Relaxed surfaces of CaReAgO5 (P4/nmm)

Miller indices refer to the conventional cell with roughly a = 5.5 Å, c = 8.7 Å. A slab's termination, or an adsorbate's site, needn't be the most stable one. Unless it was free, the lattice is the bulk crystal's, which may come from another functional.

A (001) slab (4 Ag, 4 Ca, 20 O and 4 Re atoms), relaxed in r2SCAN:
32
Lattice="5.5702 0 0 0 5.5702 0 0 0 30.6865" pbc="T T F"
O 4.178 4.178 7.518
Ag 1.393 1.393 8.997
Re 4.178 4.178 9.217
O 2.933 2.933 9.773
O 5.423 2.933 9.773
O 2.933 5.423 9.773
O 5.423 5.423 9.773
Ca 4.178 1.393 11.185
Ca 1.393 4.178 11.185
O 0.151 0.151 12.594
O 2.634 0.151 12.594
O 0.151 2.634 12.594
O 2.634 2.634 12.594
Re 1.393 1.393 13.144
Ag 4.178 4.178 13.538
O 1.393 1.393 14.867
O 4.178 4.178 15.82
Ag 1.393 1.393 17.149
Re 4.178 4.178 17.543
O 2.936 2.936 18.093
O 5.419 2.936 18.093
O 2.936 5.419 18.093
O 5.419 5.419 18.093
Ca 4.178 1.393 19.501
Ca 1.393 4.178 19.501
O 0.147 0.147 20.913
O 2.638 0.147 20.913
O 0.147 2.638 20.913
O 2.638 2.638 20.913
Re 1.393 1.393 21.47
Ag 4.178 4.178 21.689
O 1.393 1.393 23.168

A (102) slab (8 Ag, 8 Ca, 40 O and 8 Re atoms), relaxed in r2SCAN:
64
Lattice="5.5702 0 0 0 13.8969 0 0 0 29.2439" pbc="T T F"
O 4.178 13.42 7.519
O 2.935 1.826 8.654
O 5.42 1.826 8.654
Re 4.178 0.516 8.897
Ca 4.178 3.762 9.003
O 0.129 5.547 9.057
O 2.656 5.547 9.057
Ag 4.178 7.076 9.683
O 2.942 13.7 10.108
O 5.414 13.7 10.108
Re 1.393 5.035 10.269
Ca 1.393 1.618 10.441
Ag 1.393 12.058 10.402
O 0.166 3.725 10.738
O 2.619 3.725 10.738
O 4.178 8.888 10.799
O 1.393 6.213 11.538
O 2.936 11.203 11.921
O 5.419 11.203 11.921
Ca 4.178 13.312 12.118
Re 4.178 9.884 12.218
Ag 4.178 2.999 12.362
O 0.149 1.226 12.558
O 2.636 1.226 12.558
O 2.937 9.208 13.391
O 5.418 9.208 13.391
Ag 1.393 7.354 13.541
Re 1.393 0.545 13.717
Ca 1.393 11.056 13.805
O 0.151 13.104 14.006
O 2.634 13.104 14.006
O 4.178 4.424 14.125
O 1.393 1.544 15.119
O 2.937 6.762 15.238
O 5.419 6.762 15.238
Ca 4.178 8.809 15.439
Re 4.178 5.423 15.527
Ag 4.178 12.511 15.703
O 0.152 10.657 15.853
O 2.633 10.657 15.853
O 2.934 4.742 16.686
O 5.421 4.742 16.686
Ag 1.393 2.969 16.882
Re 1.393 9.981 17.026
Ca 1.393 6.553 17.126
O 0.151 8.663 17.323
O 2.634 8.663 17.323
O 4.178 13.653 17.706
O 1.393 10.977 18.445
O 2.951 2.243 18.506
O 5.404 2.243 18.506
Ca 4.178 4.35 18.803
Ag 4.178 7.808 18.842
Re 4.178 0.933 18.975
O 0.157 6.165 19.136
O 2.628 6.165 19.136
Ag 1.393 12.789 19.561
O 2.915 0.421 20.187
O 5.441 0.421 20.187
Ca 1.393 2.207 20.241
Re 1.393 5.452 20.347
O 0.15 4.143 20.59
O 2.635 4.143 20.59
O 1.393 6.445 21.724

A (103) slab (10 Ag, 10 Ca, 50 O and 10 Re atoms), relaxed in r2SCAN:
80
Lattice="5.5702 0 0 0 18.6617 0 0 0 30.2884" pbc="T T F"
O 4.178 17.092 7.522
O 2.935 0.486 9.059
O 5.42 0.486 9.059
Re 4.178 17.814 9.058
Ca 4.178 2.323 9.749
O 4.178 11.93 10.049
O 0.13 4.069 10.128
O 2.655 4.069 10.128
Ag 1.393 15.204 10.061
O 2.941 16.893 10.117
O 5.415 16.893 10.117
Ca 1.393 18.615 10.766
Ag 4.178 5.468 11.002
Re 1.393 3.347 11.228
O 2.924 14.089 11.433
O 5.432 14.089 11.433
O 0.166 1.976 11.454
O 2.619 1.976 11.454
Re 4.178 12.756 11.534
Ca 4.178 16.135 12.007
O 4.178 7.087 12.388
Ag 1.393 10.215 12.631
O 2.939 11.909 12.636
O 5.416 11.909 12.636
O 1.393 4.279 12.687
O 0.146 17.858 12.786
O 2.639 17.858 12.786
Ag 4.178 0.982 12.932
Ca 1.393 13.648 13.286
O 0.152 15.61 13.838
O 2.633 15.61 13.838
Re 1.393 16.984 13.797
Re 4.178 7.763 13.984
O 2.944 9.135 13.961
O 5.412 9.135 13.961
Ca 4.178 11.167 14.539
O 4.178 2.071 14.929
Ag 1.393 5.002 14.87
O 2.933 6.876 14.984
O 5.422 6.876 14.984
O 0.148 12.905 15.305
O 2.637 12.905 15.305
Ag 4.178 14.778 15.418
O 1.393 17.71 15.359
Ca 1.393 8.614 15.75
O 0.158 10.646 16.328
O 2.627 10.646 16.328
Re 1.393 12.018 16.304
Re 4.178 2.797 16.491
O 2.937 4.171 16.451
O 5.418 4.171 16.451
Ca 4.178 6.133 17.003
Ag 1.393 0.137 17.356
O 2.931 1.923 17.503
O 5.424 1.923 17.503
O 4.178 15.502 17.601
O 0.154 7.872 17.653
O 2.631 7.872 17.653
Ag 4.178 9.565 17.658
O 1.393 12.694 17.9
Ca 1.393 3.646 18.282
Re 1.393 7.025 18.755
O 2.951 17.805 18.834
O 5.404 17.805 18.834
O 0.139 5.692 18.855
O 2.646 5.692 18.855
Re 4.178 16.434 19.06
Ag 1.393 14.313 19.286
Ca 4.178 1.166 19.523
O 0.155 2.888 20.171
O 2.63 2.888 20.171
Ag 4.178 4.577 20.227
O 1.393 7.851 20.239
O 2.915 15.712 20.161
O 5.44 15.712 20.161
Ca 1.393 17.458 20.539
O 0.15 0.633 21.23
O 2.635 0.633 21.23
Re 1.393 1.967 21.23
O 1.393 2.689 22.766
